Relaxed point defects in In2Sc2Ir4Ba5Sr7O24 (P2)

Each is one defect in a periodic cell, named by the atoms that it adds and removes. Nearby atoms may have rearranged, and its site needn't be the most stable one. Unless it was free, the lattice is the bulk crystal's, which may come from another functional.

One Ba vacancy (Ba9In4Ir8O48Sc4Sr14, charge -2), loosely relaxed in r2SCAN:
87
Lattice="-6.4128 0 9.502 7.3206 0 9.4998 -6.8667 9.8677 0.0011" pbc="T T T"
O -1.084 1.555 1.154
O -3.047 5.734 2.015
O -6.566 9.177 2.098
Ir -5.003 5.073 2.32
Ba -2.437 3.186 3.086
O -5.626 6.655 3.535
O -4.719 4.166 4.154
O -1.351 0.878 4.275
In -6.584 5.069 4.787
Sr -6.66 8.609 4.772
Sc -3.202 9.819 4.755
Sr -3.24 6.213 4.856
O 1.782 0.881 5.225
O -1.633 4.227 5.309
O -4.188 8.274 5.87
O -7.684 6.661 5.96
O -0.766 6.675 5.968
Ba -0.719 1.941 6.531
O -2.787 0.47 6.834
O 4.089 0.619 6.793
O 0.583 4.466 6.836
O -6.324 4.524 6.864
Ir -4.754 9.866 7.092
Ir -8.289 5.074 7.176
Ir -1.383 5.098 7.18
O -6.715 9.19 7.418
O -3.297 5.87 7.511
Sr -5.549 6.834 7.743
Sr -9.022 8.071 7.785
Sr -2.138 8.127 7.765
O 1.518 1.564 8.347
O -5.374 1.468 8.384
O -1.991 3.505 8.43
O -4.427 8.974 8.947
O -7.967 6.013 9.014
O -1.061 6.041 9.019
O -11.304 8.915 8.96
Sr -3.037 1.417 9.331
Ba -6.349 3.706 9.419
Sc -2.963 5.072 9.428
Sr 3.909 1.35 9.497
Ba 0.465 3.735 9.498
Sc -9.841 5.069 9.506
In -6.426 9.849 9.49
In 0.442 9.82 9.516
O -4.872 6.019 9.971
O 2.016 6.03 9.979
O -8.398 8.934 10.057
O -1.54 8.946 10.07
O -0.628 1.539 10.636
O -3.898 3.463 10.572
O 2.977 3.464 10.6
Sr -7.261 6.823 11.248
Sr -10.668 8.097 11.247
Sr -3.815 8.094 11.22
Sr -0.381 6.832 11.259
O -2.592 5.74 11.475
O -6.111 9.175 11.565
Ir -4.542 5.065 11.79
Ir -8.081 9.84 11.901
Ir -1.219 9.852 11.917
O -6.515 4.455 12.129
O -3.166 0.596 12.205
O 3.696 0.603 12.187
O 0.345 4.47 12.156
Ba -1.937 3.18 12.446
Ba -5.401 1.867 12.462
Ba 1.485 1.874 12.508
O -5.156 6.652 13.003
O -8.667 8.251 13.142
O -1.814 8.271 13.134
O -4.24 4.173 13.658
O -0.886 0.884 13.759
In -6.162 5.11 14.235
Sr -2.734 6.302 14.247
Sr -6.21 8.583 14.237
Sc -2.787 9.823 14.3
O 2.181 0.73 14.7
O -1.237 4.175 14.806
O -3.726 8.208 15.383
Ba 0.053 1.918 15.989
Ba -3.548 3.166 15.997
Ir -4.315 9.794 16.602
O -6.287 9.167 16.929
O -2.941 5.713 17.004
Sr -5.126 6.835 17.256
O -1.596 3.465 17.902

One Ba vacancy (Ba9In4Ir8O48Sc4Sr14, charge -1, atomic moments summing to 1 μB), loosely relaxed in r2SCAN:
87
Lattice="-6.4128 0 9.502 7.3206 0 9.4998 -6.8667 9.8677 0.0011" pbc="T T T"
O -1.084 1.551 1.156
O -3.05 5.738 2.014
O -6.572 9.179 2.094
Ir -5.004 5.076 2.319
Ba -2.434 3.186 3.08
O -5.627 6.655 3.526
O -4.719 4.176 4.144
O -1.352 0.873 4.274
In -6.589 5.069 4.783
Sr -3.246 6.221 4.845
Sr -6.656 8.608 4.769
Sc -3.201 9.823 4.756
O 1.781 0.88 5.231
O -1.64 4.228 5.313
O -4.183 8.273 5.878
O -7.686 6.658 5.962
O -0.773 6.666 5.985
Ba -0.712 1.925 6.531
O -2.796 0.47 6.839
O 4.087 0.619 6.795
O 0.558 4.467 6.847
O -6.338 4.523 6.866
Ir -4.754 9.863 7.093
Ir -8.29 5.078 7.175
Ir -1.394 5.095 7.176
O -6.714 9.188 7.416
O -3.285 5.865 7.5
Sr -5.548 6.837 7.746
Sr -9.007 8.072 7.788
Sr -2.139 8.139 7.769
O 1.517 1.561 8.34
O -5.367 1.468 8.376
O -1.986 3.517 8.415
O -11.3 8.918 8.939
O -4.428 8.972 8.945
O -7.964 6.012 9.01
O -1.057 6.036 9.008
Sr -3.027 1.43 9.337
Ba -6.35 3.704 9.424
Sc -2.964 5.078 9.437
Sr 3.907 1.357 9.498
Ba 0.473 3.718 9.503
Sc -9.836 5.069 9.509
In -6.427 9.849 9.489
In 0.44 9.826 9.514
O -4.869 6.017 9.973
O 2.015 6.028 9.984
O -8.401 8.937 10.059
O -1.539 8.948 10.069
O -0.628 1.539 10.642
O -3.892 3.469 10.573
O 2.975 3.469 10.606
Sr -7.263 6.822 11.243
Sr -10.665 8.103 11.246
Sr -3.817 8.097 11.22
Sr -0.383 6.831 11.257
O -2.592 5.74 11.473
O -6.116 9.177 11.569
Ir -4.541 5.067 11.791
Ir -8.08 9.841 11.901
Ir -1.219 9.851 11.916
O -6.511 4.455 12.129
O -3.162 0.594 12.203
O 3.701 0.6 12.19
O 0.349 4.469 12.154
Ba -5.395 1.867 12.465
Ba 1.488 1.868 12.512
Ba -1.94 3.179 12.457
O -5.158 6.65 13.002
O -8.66 8.255 13.141
O -1.812 8.271 13.132
O -4.246 4.18 13.659
O -0.883 0.88 13.759
In -6.168 5.108 14.229
Sr -2.735 6.305 14.245
Sr -6.216 8.577 14.231
Sc -2.782 9.816 14.294
O 2.18 0.725 14.719
O -1.242 4.177 14.811
O -3.728 8.208 15.397
Ba 0.036 1.919 15.991
Ba -3.556 3.16 15.998
Ir -4.312 9.801 16.602
O -6.269 9.163 16.92
O -2.936 5.711 16.998
Sr -5.12 6.824 17.262
O -1.593 3.471 17.895

One Sr vacancy (Ba10In4Ir8O48Sc4Sr13, charge -2), loosely relaxed in r2SCAN:
87
Lattice="-6.4128 0 9.502 7.3206 0 9.4998 -6.8667 9.8677 0.0011" pbc="T T T"
O -1.065 1.563 1.137
O -3.036 5.741 2.015
O -6.534 9.195 2.058
Ir -4.988 5.076 2.327
Ba -2.387 3.186 3.012
O -5.617 6.663 3.528
O -4.704 4.182 4.216
O -1.313 0.883 4.256
In -6.638 5.095 4.749
Sr -6.639 8.611 4.749
Sr -3.22 6.302 4.768
Sc -3.199 9.807 4.779
O 1.773 0.882 5.242
O -1.705 4.172 5.34
O -0.789 6.665 5.928
O -4.198 8.26 5.896
O -7.659 6.664 5.971
Ba -0.63 1.847 6.61
O -2.829 0.546 6.681
Ba -3.989 3.098 6.687
O 4.053 0.613 6.841
O -6.306 4.478 6.848
O 0.556 4.464 6.847
Ir -4.772 9.859 7.111
Ir -8.288 5.076 7.171
Ir -1.406 5.108 7.183
O -6.739 9.194 7.441
O -3.369 5.771 7.494
Sr -5.6 6.859 7.765
Sr -2.144 8.106 7.765
Sr -9.068 8.207 7.839
O -5.465 1.513 8.269
O 1.529 1.563 8.363
O -2.013 3.568 8.425
O -11.383 8.827 8.863
O -7.965 6.01 9.005
O -1.076 6.07 9.005
O -4.44 8.967 8.96
Sr 3.893 1.343 9.499
Ba -6.396 3.71 9.488
Ba 0.434 3.71 9.507
Sc -9.844 5.088 9.501
Sc -2.978 5.1 9.5
In -6.436 9.845 9.537
O 2.008 6.009 9.994
O -4.883 6.071 9.996
O -1.511 8.967 10.039
O -8.303 8.829 10.137
O 2.987 3.474 10.602
O -3.945 3.568 10.574
O -0.485 1.515 10.731
Sr -0.354 6.857 11.235
Sr -3.81 8.105 11.233
Sr -10.62 8.207 11.16
Sr -7.235 6.831 11.266
O -2.587 5.772 11.506
O -6.059 9.161 11.626
Ir -4.55 5.108 11.817
Ir -1.18 9.859 11.889
Ir -8.033 9.818 11.951
O 3.729 0.612 12.156
O -6.512 4.463 12.154
O 0.351 4.476 12.15
O -3.124 0.545 12.319
Ba -1.969 3.1 12.309
Ba -5.322 1.848 12.394
Ba 1.497 1.889 12.494
O -5.167 6.665 13.072
O -1.755 8.261 13.102
O -8.643 8.241 13.175
O -4.249 4.174 13.66
O -0.874 0.881 13.793
Sr -2.73 6.302 14.231
Sc -2.752 9.808 14.221
In -6.184 5.094 14.251
Sr -6.184 8.601 14.251
O 2.242 0.878 14.706
O -1.25 4.181 14.783
O -3.722 8.24 15.326
Ba -0.126 1.888 16.01
Ba -3.572 3.186 15.982
Ir -4.333 9.816 16.549
O -6.306 9.16 16.875
O -2.919 5.741 16.985
Sr -5.132 6.832 17.236
O -1.624 3.474 17.894
In -5.93 9.844 18.964

One Sr vacancy (Ba10In4Ir8O48Sc4Sr13, charge -1, atomic moments summing to 1 μB), loosely relaxed in r2SCAN:
87
Lattice="-6.4128 0 9.502 7.3206 0 9.4998 -6.8667 9.8677 0.0011" pbc="T T T"
O -1.061 1.556 1.134
O -3.04 5.747 2.013
O -6.541 9.194 2.053
Ir -4.988 5.078 2.327
Ba -2.383 3.193 3.007
O -5.615 6.665 3.525
O -4.704 4.185 4.212
O -1.315 0.883 4.255
In -6.639 5.097 4.749
Sr -6.638 8.608 4.75
Sr -3.223 6.302 4.76
Sc -3.204 9.811 4.783
O 1.776 0.881 5.244
O -1.708 4.176 5.341
O -0.793 6.661 5.931
O -4.191 8.263 5.895
O -7.661 6.664 5.972
Ba -0.628 1.848 6.608
O -2.831 0.543 6.685
Ba -3.984 3.121 6.675
O 4.052 0.614 6.836
O -6.31 4.473 6.849
O 0.547 4.464 6.848
Ir -4.77 9.858 7.112
Ir -8.288 5.078 7.171
Ir -1.407 5.109 7.183
O -6.733 9.193 7.444
O -3.362 5.777 7.492
Sr -5.597 6.854 7.762
Sr -2.144 8.107 7.768
Sr -9.046 8.195 7.84
O -5.453 1.497 8.246
O 1.524 1.555 8.363
O -2.012 3.575 8.421
O -11.377 8.83 8.846
O -7.963 6.01 9.004
O -1.075 6.069 9.005
O -4.442 8.966 8.959
Sr 3.891 1.35 9.499
Ba -6.398 3.708 9.484
Ba 0.438 3.708 9.511
Sc -9.843 5.088 9.501
Sc -2.975 5.106 9.504
In -6.431 9.84 9.535
O 2.007 6.011 9.995
O -4.883 6.072 10.002
O -1.514 8.968 10.039
O -8.31 8.833 10.149
O 2.985 3.477 10.604
O -3.946 3.574 10.588
O -0.495 1.5 10.752
Sr -0.357 6.852 11.239
Sr -3.808 8.108 11.23
Sr -10.636 8.194 11.158
Sr -7.237 6.816 11.256
O -2.59 5.776 11.508
O -6.076 9.16 11.637
Ir -4.551 5.113 11.818
Ir -8.04 9.818 11.943
Ir -1.181 9.859 11.887
O 3.729 0.613 12.161
O -6.508 4.464 12.152
O 0.354 4.473 12.151
O -3.118 0.544 12.313
Ba -1.966 3.12 12.324
Ba -5.323 1.849 12.398
Ba 1.51 1.901 12.501
O -5.163 6.666 13.064
O -1.76 8.266 13.104
O -8.63 8.25 13.156
O -4.249 4.181 13.655
O -0.866 0.867 13.776
In -6.188 5.091 14.249
Sr -2.724 6.304 14.237
Sc -2.742 9.811 14.218
Sr -6.188 8.583 14.251
O 2.235 0.864 14.729
O -1.252 4.182 14.785
O -3.731 8.247 15.348
Ba -0.142 1.898 16.003
Ba -3.577 3.191 15.989
Ir -4.325 9.814 16.557
O -6.293 9.158 16.867
O -2.915 5.746 16.983
Sr -5.136 6.812 17.244
O -1.62 3.476 17.893
In -5.94 9.839 18.963

One Sc vacancy (Ba10In4Ir8O48Sc3Sr14, charge -3), loosely relaxed in r2SCAN:
87
Lattice="-6.4128 0 9.502 7.3206 0 9.4998 -6.8667 9.8677 0.0011" pbc="T T T"
O -1.049 1.547 1.162
O -3.033 5.708 1.975
O -6.542 9.18 2.084
Ir -4.992 5.085 2.312
Ba -2.385 3.201 2.99
O -5.601 6.668 3.526
O -4.701 4.195 4.177
O -1.368 0.894 4.277
In -6.637 5.109 4.746
Sr -3.204 6.501 4.748
Sr -6.484 8.64 4.825
O -1.711 4.193 5.319
O 1.568 0.962 5.37
O -7.672 6.645 5.953
O -0.812 6.668 5.97
O -4.327 8.132 6.084
Ba 2.857 3.058 6.481
Ba -4.03 3.2 6.503
Ba -0.59 1.87 6.559
O -2.813 0.586 6.801
O -6.32 4.452 6.84
O 0.561 4.489 6.835
Ir -4.771 9.861 7.148
O 4.058 0.682 7.173
Ir -8.288 5.063 7.173
Ir -1.421 5.085 7.185
O -6.768 9.178 7.425
O -3.38 5.707 7.522
Sr -2.231 8.175 7.704
Sr -5.587 6.844 7.777
Sr -9.021 8.092 7.752
O -5.359 1.546 8.336
O 1.52 1.593 8.414
O -2.06 3.493 8.41
O -11.319 8.932 8.926
O -7.968 6.016 8.994
O -1.094 6.04 9.014
O -4.439 8.928 9.003
Sr -2.971 1.337 9.461
Sr 3.885 1.337 9.534
Ba -6.416 3.701 9.497
Ba 0.452 3.753 9.497
Sc -9.856 5.089 9.484
Sc -2.97 5.088 9.514
In -6.411 9.846 9.499
In 0.455 9.836 9.497
O -4.859 6.016 10.004
O 2.001 6.04 9.982
O -8.383 8.928 9.994
O -1.503 8.931 10.072
O -0.608 1.594 10.583
O -3.904 3.489 10.569
O 2.968 3.493 10.584
Sr -7.238 6.842 11.222
Sr -3.804 8.091 11.244
Sr -0.361 6.861 11.266
Sr -10.593 8.175 11.292
O -2.579 5.739 11.527
O -6.055 9.178 11.573
O -3.148 0.683 11.823
Ir -4.537 5.063 11.825
Ir -8.052 9.862 11.85
Ir -1.189 9.844 11.919
O 3.723 0.586 12.193
O -6.506 4.451 12.157
O 0.348 4.487 12.16
Ba 1.505 1.871 12.436
Ba -5.296 1.789 12.54
Ba -1.953 3.062 12.509
O -8.499 8.134 12.913
O -5.155 6.645 13.046
O -1.792 8.253 13.122
O -0.658 0.966 13.625
O -4.252 4.173 13.689
Sr -2.75 6.289 14.249
Sr -6.344 8.639 14.172
Sc -2.751 9.809 14.248
In -6.189 5.109 14.252
O 2.277 0.891 14.719
O -1.25 4.17 14.809
O -3.711 8.253 15.375
Ba -0.206 1.786 15.964
Ir -4.313 9.844 16.579
O -6.28 9.179 16.913
O -2.925 5.738 16.972
Sr -5.141 6.862 17.233
O -1.604 3.489 17.927

One Sc vacancy (Ba10In4Ir8O48Sc3Sr14, charge -2, atomic moments summing to 0.9 μB), loosely relaxed in r2SCAN:
87
Lattice="-6.4128 0 9.502 7.3206 0 9.4998 -6.8667 9.8677 0.0011" pbc="T T T"
O -1.042 1.548 1.164
O -3.035 5.715 1.978
O -6.542 9.183 2.086
Ir -4.992 5.085 2.313
Ba -2.379 3.209 2.988
O -5.6 6.668 3.527
O -4.699 4.198 4.178
O -1.358 0.891 4.276
In -6.637 5.106 4.746
Sr -3.204 6.492 4.749
Sr -6.516 8.622 4.801
O -1.71 4.196 5.319
O 1.589 0.927 5.389
O -7.67 6.646 5.956
O -0.814 6.668 5.969
O -4.327 8.149 6.087
Ba -4.034 3.207 6.503
Ba -0.599 1.888 6.551
O -2.81 0.59 6.805
O -6.324 4.447 6.838
O 0.56 4.49 6.837
Ir -4.76 9.857 7.131
O 4.027 0.665 7.159
Ir -8.288 5.062 7.173
Ir -1.421 5.085 7.183
O -6.739 9.185 7.422
O -3.379 5.713 7.518
Sr -9.023 8.092 7.749
Sr -2.206 8.151 7.716
Sr -5.591 6.822 7.778
O -5.368 1.548 8.332
O 1.524 1.58 8.391
O -2.059 3.491 8.41
O -11.312 8.94 8.929
O -7.969 6.023 8.991
O -1.095 6.037 9.014
O -4.445 8.943 8.983
Sr -2.987 1.351 9.45
Sr 3.9 1.351 9.544
Ba -6.417 3.709 9.499
Ba 0.45 3.75 9.497
Sc -9.853 5.086 9.486
Sc -2.972 5.086 9.513
In 0.455 9.835 9.498
In -6.412 9.858 9.497
O -4.857 6.022 10.007
O 2.002 6.036 9.982
O -8.379 8.942 10.014
O -1.51 8.939 10.068
O -0.612 1.58 10.605
O -3.904 3.484 10.576
O 2.965 3.49 10.585
Sr -7.234 6.821 11.221
Sr -3.802 8.091 11.245
Sr -0.367 6.861 11.261
Sr -10.618 8.15 11.28
O -2.58 5.738 11.525
O -6.086 9.187 11.574
O -3.115 0.664 11.835
Ir -4.537 5.063 11.826
Ir -1.19 9.846 11.917
Ir -8.063 9.858 11.866
O 3.72 0.589 12.189
O -6.501 4.446 12.161
O 0.349 4.488 12.159
Ba 1.509 1.89 12.449
Ba -5.299 1.791 12.539
Ba -1.947 3.095 12.503
O -8.497 8.151 12.912
O -5.157 6.648 13.042
O -1.796 8.257 13.118
O -0.678 0.929 13.605
O -4.251 4.169 13.688
Sr -2.751 6.297 14.25
Sr -6.312 8.622 14.199
Sc -2.75 9.809 14.248
In -6.187 5.108 14.253
O 2.267 0.887 14.718
O -1.252 4.166 14.81
O -3.707 8.257 15.378
Ba -0.204 1.788 15.959
Ba -3.559 3.093 15.99
Ir -4.312 9.846 16.58
O -6.28 9.182 16.912
O -2.924 5.737 16.975
Sr -5.135 6.862 17.238
O -1.605 3.483 17.92

One Ir vacancy (Ba10In4Ir7O48Sc4Sr14, charge -3), loosely relaxed in r2SCAN:
87
Lattice="-6.4128 0 9.502 7.3206 0 9.4998 -6.8667 9.8677 0.0011" pbc="T T T"
O -1.052 1.539 1.131
O -3.053 5.732 1.969
O -6.553 9.187 2.089
Ir -5.01 5.076 2.3
Ba -2.396 3.185 2.917
O -5.615 6.657 3.528
O -4.724 4.174 4.163
O -1.319 0.853 4.279
In -6.622 5.112 4.749
Sr -6.631 8.614 4.774
Sc -3.199 9.798 4.756
In 0.103 5.094 4.94
Sr -3.089 6.259 4.873
O 1.804 0.859 5.23
O -1.742 4.033 5.171
O -0.775 6.829 5.843
O -4.181 8.255 5.858
O -7.659 6.666 5.972
Ba -0.591 1.995 6.541
Ba -3.896 3.28 6.546
O 4.095 0.548 6.818
O -2.783 0.593 6.796
O -6.313 4.45 6.832
O 0.778 4.429 6.863
Ir -4.748 9.835 7.096
Ir -11.612 9.858 7.099
Ir -8.272 5.078 7.175
O -6.732 9.208 7.412
O -3.506 5.754 7.516
Sr 1.177 6.768 7.714
Sr -2.087 7.908 7.721
Sr -5.598 6.845 7.808
Sr -9.043 8.106 7.766
O -5.335 1.547 8.369
O 1.543 1.538 8.356
O -2.111 3.31 8.536
O -11.296 8.939 8.942
O -7.962 6.022 9.011
O -4.446 8.946 8.952
O -1.079 6.081 9.126
Sc -2.843 5.061 9.31
Ba 0.366 3.796 9.387
Sr -3.008 1.334 9.549
Sr 3.891 1.286 9.465
Ba -6.36 3.755 9.497
Sc -9.865 5.079 9.477
In 0.456 9.82 9.5
In -6.423 9.855 9.49
O -4.898 6.042 10.039
O 2.009 6.038 9.973
O -8.4 8.944 10.055
O -1.541 8.966 10.051
O 2.917 3.476 10.544
O -3.955 3.465 10.63
O -0.594 1.545 10.658
Sr -3.805 8.033 11.2
Sr -7.236 6.815 11.295
Sr -0.424 6.842 11.285
Sr -10.68 8.072 11.251
O -2.611 5.723 11.547
O -6.111 9.175 11.566
Ir -4.572 5.071 11.853
Ir -8.08 9.848 11.902
Ir -1.204 9.847 11.904
O 0.346 4.472 12.148
O -3.167 0.612 12.199
O 3.698 0.589 12.175
O -6.54 4.496 12.189
Ba 1.475 1.895 12.446
Ba -1.962 3.228 12.425
Ba -5.414 1.918 12.513
O -5.156 6.648 13.07
O -8.718 8.259 13.087
O -1.801 8.269 13.13
O -4.296 4.161 13.701
O -0.883 0.881 13.765
Sr -2.821 6.301 14.247
Sr -6.144 8.611 14.206
Sc -2.744 9.841 14.255
O 2.262 0.912 14.735
O -1.236 4.196 14.797
O -3.701 8.286 15.368
Ba -0.078 1.862 16.033
Ba -3.519 3.164 15.981
O -6.255 9.202 16.937
O -2.894 5.779 16.988
O -1.586 3.469 17.909

One In vacancy (Ba10In3Ir8O48Sc4Sr14, charge -3), loosely relaxed in r2SCAN:
87
Lattice="-6.4128 0 9.502 7.3206 0 9.4998 -6.8667 9.8677 0.0011" pbc="T T T"
O -1.075 1.547 1.136
O -3.039 5.725 2.003
O -6.547 9.188 2.082
Ir -4.998 5.056 2.314
Ba -2.419 3.164 2.97
O -5.611 6.637 3.528
O -4.701 4.161 4.177
O -1.348 0.892 4.276
Sr -3.202 6.312 4.748
Sr -6.629 8.586 4.748
Sc -3.202 9.829 4.748
In -6.62 5.086 4.752
O 1.789 0.903 5.21
O -1.707 4.16 5.319
O -7.673 6.629 5.934
O -4.165 8.248 5.853
O -0.8 6.637 5.968
Ba -3.993 3.162 6.523
Ba -0.504 1.75 6.65
O -2.804 0.588 6.815
O 4.111 0.611 6.816
O 0.561 4.469 6.84
O -6.292 4.476 6.852
Ir -11.626 9.843 7.093
Ir -4.736 9.858 7.089
Ir -8.268 5.077 7.178
Ir -1.411 5.056 7.184
O -6.704 9.125 7.163
O -3.37 5.724 7.496
Sr -5.548 6.99 7.804
Sr -2.126 8.095 7.761
Sr -8.87 8.178 7.853
O 1.691 1.692 8.224
O -5.33 1.547 8.363
O -2.07 3.468 8.409
O -4.2 8.881 8.839
O -11.341 8.923 8.931
O -7.955 6.027 9.006
O -1.086 6.003 9.014
Sr 3.798 1.275 9.442
Ba 0.452 3.578 9.498
Ba -6.415 3.758 9.499
Sc -9.843 5.081 9.497
Sc -2.977 5.081 9.503
In 0.457 9.848 9.498
Sr -2.88 1.276 9.556
O -4.869 6.025 9.994
O 1.997 6.003 9.983
O -1.478 8.922 10.069
O -8.619 8.88 10.161
O -3.911 3.483 10.579
O 2.979 3.469 10.586
O -0.775 1.691 10.774
Sr -3.95 8.176 11.144
Sr -0.396 6.829 11.238
Sr -7.271 6.988 11.197
Sr -10.695 8.093 11.236
O -2.598 5.75 11.514
Ir -4.554 5.077 11.822
O -6.115 9.124 11.836
Ir -1.193 9.843 11.907
Ir -8.082 9.857 11.909
O -6.529 4.473 12.148
O -3.196 0.611 12.181
O 3.719 0.586 12.182
O 0.35 4.468 12.157
Ba 1.419 1.752 12.349
Ba -5.404 1.873 12.474
Ba -1.961 3.199 12.505
O -5.15 6.629 13.065
O -8.653 8.248 13.144
O -1.769 8.264 13.136
O -4.274 4.172 13.674
O -0.874 0.906 13.786
In -6.201 5.086 14.248
Sc -2.748 9.819 14.249
Sr -2.748 6.336 14.25
Sr -6.194 8.586 14.252
O 2.263 0.888 14.72
O -1.225 4.17 14.825
O -3.729 8.265 15.362
Ba -0.092 1.871 16.027
Ba -3.541 3.197 15.988
O -6.271 9.187 16.917
O -2.903 5.748 16.985
Sr -5.103 6.831 17.261
O -1.592 3.483 17.918

One In vacancy (Ba10In3Ir8O48Sc4Sr14, charge -2, atomic moments summing to 0.9 μB), loosely relaxed in r2SCAN:
87
Lattice="-6.4128 0 9.502 7.3206 0 9.4998 -6.8667 9.8677 0.0011" pbc="T T T"
O -1.072 1.547 1.139
O -3.039 5.729 2.004
O -6.546 9.191 2.084
Ir -4.998 5.057 2.313
Ba -2.412 3.17 2.974
O -5.607 6.639 3.53
O -4.702 4.162 4.176
O -1.343 0.891 4.276
Sr -3.202 6.308 4.749
Sr -6.65 8.578 4.73
Sc -3.203 9.821 4.749
In -6.621 5.088 4.753
O 1.792 0.883 5.232
O -1.705 4.161 5.32
O -7.671 6.635 5.942
O -4.162 8.262 5.871
O -0.803 6.639 5.967
Ba -3.999 3.169 6.518
Ba -0.518 1.774 6.634
O -2.8 0.586 6.817
O 4.078 0.604 6.809
O 0.56 4.468 6.843
O -6.295 4.475 6.851
Ir -11.625 9.844 7.093
Ir -4.748 9.851 7.11
Ir -8.268 5.078 7.179
Ir -1.411 5.057 7.184
O -6.671 9.132 7.17
O -3.37 5.728 7.494
Sr -5.555 6.956 7.804
Sr -2.115 8.083 7.771
Sr -8.881 8.172 7.846
O 1.693 1.66 8.219
O -5.334 1.547 8.359
O -2.066 3.466 8.409
O -4.214 8.897 8.835
O -11.333 8.927 8.931
O -7.954 6.033 9.004
O -1.086 6 9.015
Sr -2.904 1.296 9.53
Sr 3.82 1.293 9.466
Ba 0.453 3.585 9.497
Ba -6.415 3.751 9.499
Sc -9.841 5.08 9.498
Sc -2.979 5.08 9.502
In 0.457 9.849 9.498
O -4.869 6.03 9.995
O 1.998 5.999 9.981
O -1.486 8.926 10.069
O -8.607 8.899 10.167
O -3.909 3.48 10.582
O 2.976 3.466 10.586
O -0.775 1.66 10.777
Sr -0.398 6.829 11.236
Sr -7.265 6.953 11.199
Sr -10.707 8.081 11.226
Sr -3.94 8.17 11.15
O -2.6 5.753 11.511
Ir -4.553 5.079 11.821
O -6.149 9.133 11.831
Ir -1.194 9.844 11.907
Ir -8.07 9.851 11.888
O -6.525 4.472 12.149
O -3.162 0.603 12.188
O 3.715 0.585 12.179
O 0.352 4.466 12.155
Ba 1.434 1.776 12.366
Ba -5.398 1.872 12.476
Ba -1.961 3.216 12.503
O -5.151 6.636 13.057
O -8.657 8.262 13.128
O -1.769 8.267 13.137
O -4.273 4.173 13.673
O -0.877 0.884 13.764
In -6.199 5.088 14.247
Sc -2.748 9.822 14.249
Sr -2.748 6.339 14.25
Sr -6.174 8.578 14.271
O 2.258 0.888 14.721
O -1.225 4.17 14.826
O -3.729 8.267 15.362
Ba -0.099 1.87 16.025
Ba -3.541 3.214 15.992
O -6.272 9.19 16.915
O -2.901 5.752 16.989
Sr -5.101 6.831 17.264
O -1.593 3.48 17.915

One interstitial O atom (Ba10In4Ir8O49Sc4Sr14, charge -2), loosely relaxed in r2SCAN:
89
Lattice="-6.4128 0 9.502 7.3206 0 9.4998 -6.8667 9.8677 0.0011" pbc="T T T"
O -1.058 1.537 1.116
O -3.071 5.814 2.015
O -6.525 9.181 2.056
Ir -5.027 5.124 2.329
Ba -2.346 3.233 2.897
O -5.663 6.712 3.494
O -1.074 0.683 4.216
O -4.769 4.338 4.224
Sc -3.207 0.147 4.748
O -3.241 2.047 4.723
Sc -3.205 9.842 4.747
In -6.676 5.145 4.763
Sr -3.201 6.321 4.752
Sr -6.631 8.585 4.769
O 1.827 0.918 5.234
O -1.638 4.315 5.28
O -4.172 8.279 5.869
O -7.686 6.668 6.002
O -0.756 6.704 5.998
Ba -0.699 1.895 6.423
Ba -4.063 3.225 6.591
O 4.072 0.604 6.809
O 0.574 4.492 6.841
O -6.344 4.499 6.873
O -2.778 0.496 6.981
Ir 2.11 -0.001 7.09
Ir -8.303 5.077 7.204
Ir -1.383 5.117 7.171
O -6.718 9.202 7.422
O -3.339 5.808 7.483
Sr -5.57 6.866 7.758
Sr -9.023 8.099 7.771
Sr -2.147 8.115 7.762
O 1.521 1.566 8.344
O -5.351 1.535 8.384
O -2.032 3.499 8.394
O -4.448 8.951 8.934
O -7.966 6.016 9.035
O -1.083 6.031 9.022
O -11.265 8.954 9
In 0.456 0.005 9.501
Sr -2.968 1.315 9.48
Sr 3.886 1.314 9.521
Ba -6.413 3.718 9.496
Ba 0.45 3.722 9.502
Sc -9.866 5.095 9.519
Sc -2.957 5.09 9.48
In 0.458 9.836 9.501
O -4.858 6.013 9.964
O 1.99 6.029 9.973
O -1.551 8.953 10.004
O -8.373 8.951 10.065
O -3.881 3.476 10.567
O 2.942 3.504 10.604
O -0.607 1.566 10.657
Sr -7.253 6.866 11.242
Sr -0.385 6.864 11.245
Sr -10.675 8.116 11.241
Sr -3.802 8.092 11.226
O -2.565 5.728 11.478
O -6.105 9.201 11.58
Ir -4.518 5.076 11.797
Ir -1.198 0 11.908
Ir -1.185 9.805 11.872
O 3.682 0.481 11.999
O -6.476 4.498 12.128
O -3.161 0.607 12.186
O 0.338 4.493 12.159
Ba -5.39 1.858 12.459
Ba -1.925 3.193 12.476
Ba 1.622 1.902 12.597
O -5.136 6.665 13
O -1.773 8.231 13.071
O -8.653 8.28 13.131
O -4.233 4.195 13.668
O -0.921 0.921 13.764
In -6.147 5.141 14.238
Sr -6.199 8.58 14.227
Sr -2.749 6.381 14.251
O 1.965 0.668 14.79
O -1.267 4.194 14.832
O -3.73 8.228 15.429
Ba -0.108 1.855 16.043
Ba -3.574 3.193 16.02
Ir -4.319 9.801 16.63
O -2.936 5.729 17.02
O -6.296 9.171 16.953
Sr -5.117 6.864 17.255
O -1.624 3.479 17.932
